Relaxed structures: Fd-3m LiGa(110) on Fm-3m ThP(100)

2 cells of LiGa(110) on 3 of ThP(100), with [1-10] along [011]; the film is strained by +1.1% and −4.6% in the plane and −0.7% along its normal. The learned potential PET-MAD placed the film on the substrate, for up to three pairs of terminations. DFT then relaxed up to 6 Å on each side of the interface, with the rest of the substrate held and the rest of the film rigid, and the same atoms of each slab alone.

The interface (24 Ga, 24 Li, 12 P and 12 Th atoms), relaxed in r2SCAN+rVV10:
72
Lattice="4.1397 0 0 0 12.4192 0 0 0 36" pbc="T T F"
P 0.01 4.136 6.518
P 0.01 8.276 6.518
P 0.01 12.415 6.518
Th 2.078 2.066 6.724
Th 2.078 6.206 6.724
Th 2.078 10.346 6.724
Th 0.003 0.001 9.511
P 2.072 2.07 9.5
Th 0.003 4.141 9.511
P 2.072 6.209 9.5
Th 0.003 8.28 9.511
P 2.072 10.349 9.5
Th 2.077 2.09 12.321
P 0.007 0 12.409
Th 2.076 6.239 12.379
Th 2.077 10.339 12.385
P 0.007 4.164 12.493
P 0.007 8.289 12.585
P 2.08 2.071 15.149
Th 0.011 0.054 15.271
P 2.081 6.191 15.258
P 2.08 10.433 15.302
Th 0.01 4.136 15.373
Th 0.011 8.268 15.666
Ga 2.086 2.225 17.613
Li 2.085 5.656 17.686
Li 2.085 11.412 17.66
Ga 0.017 0.722 18.311
Ga 2.086 8.475 18.315
Ga 0.016 6.946 18.583
Li 0.016 10.122 18.601
Li 0.017 3.704 18.694
Li 2.089 1.02 20.043
Li 2.089 6.915 20.49
Ga 2.089 10.262 20.488
Ga 0.019 11.828 20.643
Ga 2.09 3.963 20.67
Ga 0.02 5.428 20.726
Li 0.019 8.574 20.702
Li 0.02 2.354 20.841
Li 2.091 11.826 22.643
Ga 2.091 2.39 22.817
Li 2.091 5.559 22.822
Ga 2.091 8.623 22.777
Li 0.021 10.234 22.818
Ga 0.021 0.887 22.941
Li 0.021 3.997 22.915
Ga 0.021 7.115 22.889
Ga 2.091 4.005 25.045
Ga 0.021 5.558 25.045
Ga 2.091 10.215 25.045
Ga 0.021 11.767 25.045
Li 2.089 0.909 25.058
Li 0.022 2.446 25.058
Li 2.089 7.118 25.058
Li 0.022 8.656 25.058
Ga 0.018 0.928 27.247
Ga 2.088 2.429 27.249
Li 0.022 3.984 27.203
Li 2.091 5.582 27.201
Ga 0.018 7.137 27.247
Ga 2.088 8.638 27.249
Li 0.022 10.193 27.203
Li 2.091 11.791 27.201
Ga 2.089 4.082 29.352
Ga 0.018 5.491 29.352
Ga 2.089 10.292 29.352
Ga 0.018 11.701 29.352
Li 2.083 0.791 29.622
Li 0.014 2.57 29.616
Li 2.083 7.001 29.622
Li 0.014 8.78 29.616

The strained slab of Fd-3m LiGa(110) alone (24 Ga and 24 Li atoms), relaxed in r2SCAN+rVV10:
48
Lattice="4.1397 0 0 0 12.4192 0 0 0 25.6" pbc="T T F"
Li 2.1 6.058 6.65
Li 2.1 12.163 6.858
Li 0.03 4.111 7.632
Li 0.03 10.242 7.624
Ga 0.03 0.982 7.818
Ga 2.1 2.41 7.82
Ga 0.03 7.153 7.793
Ga 2.1 8.614 7.8
Li 2.1 0.801 9.847
Ga 2.1 4.091 9.813
Li 2.1 6.987 9.791
Ga 2.1 10.29 9.797
Li 0.03 8.685 9.934
Ga 0.03 11.748 9.941
Li 0.03 2.504 9.955
Ga 0.03 5.544 9.976
Ga 0.03 0.903 12.14
Ga 2.1 2.416 12.106
Li 2.1 5.539 12.079
Ga 0.03 7.119 12.139
Ga 2.1 8.626 12.1
Li 0.03 10.187 12.137
Li 2.1 11.735 12.076
Li 0.03 3.977 12.159
Li 2.099 0.887 14.33
Li 0.032 2.425 14.33
Ga 2.101 3.984 14.317
Ga 0.031 5.536 14.317
Li 2.099 7.096 14.33
Li 0.032 8.634 14.33
Ga 2.101 10.193 14.317
Ga 0.031 11.745 14.317
Ga 0.028 0.906 16.519
Ga 2.098 2.407 16.521
Li 0.032 3.962 16.475
Li 2.101 5.56 16.473
Ga 0.028 7.115 16.519
Ga 2.098 8.616 16.521
Li 0.032 10.171 16.475
Li 2.101 11.77 16.473
Ga 2.098 4.06 18.624
Ga 0.027 5.469 18.624
Ga 2.098 10.27 18.624
Ga 0.027 11.679 18.624
Li 2.093 0.769 18.894
Li 0.024 2.548 18.888
Li 2.093 6.979 18.894
Li 0.024 8.758 18.888
